Relaxed structures: I4/m Ti5Te4(110) on Fm-3m NaH(100)

4 cells of Ti5Te4(110) on 10 of NaH(100), with [001] along [01-3]; the film is strained by +4.8% and +0.7% in the plane and −1.5% along its normal. The learned potential PET-MAD placed the film on the substrate, for up to three pairs of terminations. DFT then relaxed up to 6 Å on each side of the interface, with the rest of the substrate held and the rest of the film rigid, and the same atoms of each slab alone.

The strained slab of I4/m Ti5Te4(110) alone (32 Te and 40 Ti atoms), relaxed in r2SCAN+rVV10:
72
Lattice="3.3651 6.7302 0 -13.4605 6.7302 0 0 0 25.6" pbc="T T F"
Te -2.688 3.622 6.902
Te -10.26 5.304 6.902
Te -1.006 6.987 6.902
Te -8.577 8.67 6.902
Ti -1.736 1.042 7.51
Ti -0.053 4.408 7.51
Ti -7.625 6.09 7.51
Ti -5.942 9.455 7.51
Te -6.63 3.489 7.69
Te -4.948 6.854 7.69
Te -12.519 8.537 7.69
Te -10.837 11.902 7.69
Ti -4.331 2.341 8.787
Ti -2.648 5.706 8.787
Ti -10.22 7.388 8.787
Ti -8.537 10.754 8.787
Ti -1.288 2.923 9.355
Ti -8.859 4.606 9.355
Ti 0.395 6.288 9.355
Ti -7.176 7.971 9.355
Ti 0.057 0.144 9.74
Ti 1.74 3.51 9.741
Ti -5.832 5.192 9.741
Ti -4.149 8.557 9.741
Te -3.517 4.038 10.822
Te -11.089 5.721 10.822
Te -1.835 7.403 10.822
Te -9.406 9.086 10.822
Ti -2.5 1.429 11.401
Ti -0.817 4.794 11.401
Ti -8.389 6.477 11.401
Ti -6.706 9.842 11.401
Te 0.194 2.176 11.664
Te -7.377 3.858 11.664
Te 1.877 5.541 11.664
Te -5.695 7.224 11.664
Te -3.523 1.937 13.939
Te -1.84 5.302 13.939
Te -9.412 6.985 13.939
Te -7.729 10.35 13.939
Ti -0.829 2.686 14.205
Ti -8.401 4.369 14.205
Ti 0.853 6.051 14.205
Ti -6.718 7.734 14.205
Te -5.686 5.116 14.765
Te -13.257 6.798 14.765
Te -4.003 8.481 14.765
Te -11.575 10.163 14.765
Ti -3.361 3.956 15.859
Ti -10.933 5.639 15.859
Ti -1.679 7.321 15.859
Ti -9.25 9.004 15.859
Ti -2.037 1.193 16.247
Ti -0.354 4.558 16.247
Ti -7.926 6.241 16.247
Ti -6.243 9.606 16.247
Ti -6.632 3.486 16.813
Ti -4.95 6.852 16.813
Ti -12.521 8.534 16.813
Ti -10.839 11.899 16.813
Te -4.314 2.327 17.922
Te -2.632 5.693 17.922
Te -10.203 7.375 17.922
Te -8.521 10.74 17.922
Ti -1.614 3.081 18.111
Ti -9.185 4.764 18.111
Ti 0.069 6.446 18.111
Ti -7.503 8.129 18.111
Te -0.663 0.5 18.713
Te 1.019 3.866 18.713
Te -6.552 5.548 18.713
Te -4.87 8.913 18.713
